Relaxed structures from a DFT study of these cases:
- cleavage on the (110) plane of Cu (Fm-3m)
- the (110) surface of Cu (Fm-3m); cut between atomic planes 1.26 Å apart

They can include metastable forms, forms that only their symmetry keeps from distorting, and reference structures, such as a clean host or a free molecule. Many lattices were held, and may come from another functional. Learned potentials proposed many of the starting structures, and made any amorphous part.

A slab (13 Cu atoms), relaxed in r2SCAN with the first 3 atoms held:
13
Lattice="2.5267 0 0 0 3.5733 0 0 0 27.7" pbc="T T F"
Cu 0 0 12.567
Cu 1.263 1.787 13.83
Cu 0 0 15.094
Cu 1.255 1.794 6.346
Cu 2.52 0.007 7.481
Cu 1.258 1.792 8.794
Cu 2.524 0.004 10.039
Cu 1.262 1.789 11.305
Cu 1.264 1.787 16.357
Cu 0.012 3.571 17.62
Cu 1.289 1.785 18.868
Cu 0.027 3.571 20.18
Cu 1.291 1.786 21.316
